Relaxed structures from a DFT study of these cases:
- Ru (P63/mmc)
- pseudomorphic Ru on bare TiC(100)

They can include metastable forms and reference structures, such as a clean host or a free molecule. Learned potentials proposed many of the starting structures, and made any amorphous part.

Whole layers (C4RuTi4), relaxed in r2SCAN+rVV10 with the first 4 atoms held:
9
Lattice="2.5421 -1.6947 0 1.6947 2.5421 0 0 0 28.5" pbc="T T F"
Ti 0 0 2
C 2.118 0.424 2
C 0 0 4.16
Ti 2.118 0.424 4.16
Ti 0 0 6.302
C 2.118 0.424 6.307
C 0 0 8.439
Ti 2.118 0.424 8.434
Ru 0 0 10.312

Whole layers (C4RuTi4, net moment 2 μB), relaxed in r2SCAN+rVV10 with the first 4 atoms held:
9
Lattice="2.5421 -1.6947 0 1.6947 2.5421 0 0 0 28.5" pbc="T T F"
Ti 0 0 2
C 2.118 0.424 2
C 0 0 4.16
Ti 2.118 0.424 4.16
Ti 0 0 6.298
C 2.118 0.424 6.305
Ti 2.118 0.424 8.422
C 0 0 8.565
Ru 2.118 0.424 10.88

Whole layers (C4RuTi4, net moment 1.4 μB), relaxed in r2SCAN+rVV10 with the first 4 atoms held:
9
Lattice="2.5421 -1.6947 0 1.6947 2.5421 0 0 0 28.5" pbc="T T F"
Ti 0 0 2
C 2.118 0.424 2
C 0 0 4.16
Ti 2.118 0.424 4.16
Ti 0 0 6.275
C 2.118 0.424 6.309
Ti 2.118 0.424 8.398
C 2.542 -1.695 8.791
Ru 1.27 -0.847 10.308

Whole layers (C4RuTi4), relaxed in PBEsol with the first 4 atoms held:
9
Lattice="2.5421 -1.6947 0 1.6947 2.5421 0 0 0 28.5" pbc="T T F"
Ti 0 0 2
C 2.118 0.424 2
C 0 0 4.16
Ti 2.118 0.424 4.16
Ti 0 0 6.281
C 2.118 0.424 6.287
C 0 0 8.405
Ti 2.118 0.424 8.399
Ru 0 0 10.266

Whole layers (C4RuTi4), relaxed in rev-vdW-DF2 with the first 4 atoms held:
9
Lattice="2.5421 -1.6947 0 1.6947 2.5421 0 0 0 28.5" pbc="T T F"
Ti 0 0 2
C 2.118 0.424 2
C 0 0 4.16
Ti 2.118 0.424 4.16
Ti 0 0 6.301
C 2.118 0.424 6.305
C 0 0 8.441
Ti 2.118 0.424 8.434
Ru 0 0 10.323

Whole layers (C4RuTi4), relaxed in RPBE with the first 4 atoms held:
9
Lattice="2.5421 -1.6947 0 1.6947 2.5421 0 0 0 28.5" pbc="T T F"
Ti 0 0 2
C 2.118 0.424 2
C 0 0 4.16
Ti 2.118 0.424 4.16
Ti 0 0 6.333
C 2.118 0.424 6.337
C 0 0 8.509
Ti 2.118 0.424 8.489
Ru 0 0 10.406

Whole layers (C4Ru2Ti4, net moment 1.9 μB), relaxed in r2SCAN+rVV10 with the first 4 atoms held:
10
Lattice="2.5421 -1.6947 0 1.6947 2.5421 0 0 0 28.5" pbc="T T F"
Ti 0 0 2
C 2.118 0.424 2
C 0 0 4.16
Ti 2.118 0.424 4.16
Ti 0 0 6.301
C 2.119 0.424 6.313
Ti 2.119 0.423 8.415
C 0.001 0 8.459
Ru 0.001 -0.001 10.469
Ru 2.12 0.423 11.804

Whole layers (C4Ru2Ti4), relaxed in r2SCAN+rVV10 with the first 4 atoms held:
10
Lattice="2.5421 -1.6947 0 1.6947 2.5421 0 0 0 28.5" pbc="T T F"
Ti 0 0 2
C 2.118 0.424 2
C 0 0 4.16
Ti 2.118 0.424 4.16
Ti 0 0 6.297
C 2.118 0.424 6.318
Ti 2.118 0.424 8.422
C 0 0 8.513
Ru 2.118 0.424 11.158
Ru 0 0 12.331

Whole layers (C4Ru2Ti4, net moment 0.7 μB), relaxed in PBEsol with the first 4 atoms held:
10
Lattice="2.5421 -1.6947 0 1.6947 2.5421 0 0 0 28.5" pbc="T T F"
Ti 0 0 2
C 2.118 0.424 2
C 0 0 4.16
Ti 2.118 0.424 4.16
Ti 0 0 6.279
C 2.118 0.424 6.291
C 0 0 8.416
Ti 2.118 0.424 8.379
Ru 0 0 10.399
Ru 2.118 0.424 11.722

Whole layers (C4Ru2Ti4, net moment 0.8 μB), relaxed in rev-vdW-DF2 with the first 4 atoms held:
10
Lattice="2.5421 -1.6947 0 1.6947 2.5421 0 0 0 28.5" pbc="T T F"
Ti 0 0 2
C 2.118 0.424 2
C 0 0 4.16
Ti 2.118 0.424 4.16
Ti 0 0 6.299
C 2.118 0.424 6.31
Ti 2.118 0.424 8.414
C 0 0 8.454
Ru 0 0 10.46
Ru 2.118 0.424 11.824

Whole layers (C4Ru2Ti4, net moment 1.1 μB), relaxed in RPBE with the first 4 atoms held:
10
Lattice="2.5421 -1.6947 0 1.6947 2.5421 0 0 0 28.5" pbc="T T F"
Ti 0 0 2
C 2.118 0.424 2
C 0 0 4.16
Ti 2.118 0.424 4.16
Ti 0 0 6.331
C 2.118 0.424 6.343
C 0 0 8.526
Ti 2.118 0.424 8.47
Ru 0 0 10.551
Ru 2.118 0.424 11.971

Whole layers (C4Ru3Ti4, net moment 2.2 μB), relaxed in r2SCAN+rVV10 with the first 4 atoms held:
11
Lattice="2.5421 -1.6947 0 1.6947 2.5421 0 0 0 28.5" pbc="T T F"
Ti 0 0 2
C 2.118 0.424 2
C 0 0 4.16
Ti 2.118 0.424 4.16
Ti 0 0 6.309
C 2.118 0.424 6.313
C 0 0 8.438
Ti 2.118 0.424 8.423
Ru 0 0 10.412
Ru 2.118 0.424 11.964
Ru 0 0 13.327

Whole layers (C4Ru3Ti4, net moment 2.7 μB), relaxed in r2SCAN+rVV10 with the first 4 atoms held:
11
Lattice="2.5421 -1.6947 0 1.6947 2.5421 0 0 0 28.5" pbc="T T F"
Ti 0 0 2
C 2.118 0.424 2
C 0 0 4.16
Ti 2.118 0.424 4.16
Ti 0 0 6.283
C 2.119 0.424 6.307
Ti 2.119 0.424 8.385
C 0 0 8.704
Ru 1.272 -0.848 10.423
Ru 0.849 1.27 12.003
Ru 1.272 -0.848 13.356

Whole layers (C4Ru3Ti4, net moment 1.2 μB), relaxed in PBEsol with the first 4 atoms held:
11
Lattice="2.5421 -1.6947 0 1.6947 2.5421 0 0 0 28.5" pbc="T T F"
Ti 0 0 2
C 2.118 0.424 2
C 0 0 4.16
Ti 2.118 0.424 4.16
Ti 0 0 6.287
C 2.118 0.424 6.291
C 0 0 8.401
Ti 2.118 0.424 8.386
Ru 0 0 10.36
Ru 2.118 0.424 11.92
Ru 0 0 13.223

Whole layers (C4Ru3Ti4, net moment 1.3 μB), relaxed in rev-vdW-DF2 with the first 4 atoms held:
11
Lattice="2.5421 -1.6947 0 1.6947 2.5421 0 0 0 28.5" pbc="T T F"
Ti 0 0 2
C 2.118 0.424 2
C 0 0 4.16
Ti 2.118 0.424 4.16
Ti 0 0 6.307
C 2.118 0.424 6.31
C 0 0 8.436
Ti 2.118 0.424 8.423
Ru 0 0 10.413
Ru 2.118 0.424 11.995
Ru 0 0 13.365

Whole layers (C4Ru3Ti4, net moment 1.7 μB), relaxed in RPBE with the first 4 atoms held:
11
Lattice="2.5421 -1.6947 0 1.6947 2.5421 0 0 0 28.5" pbc="T T F"
Ti 0 0 2
C 2.118 0.424 2
C 0 0 4.16
Ti 2.118 0.424 4.16
Ti 0 0 6.338
C 2.118 0.424 6.342
C 0 0 8.506
Ti 2.118 0.424 8.478
Ru 0 0 10.498
Ru 2.118 0.424 12.114
Ru 0 0 13.557
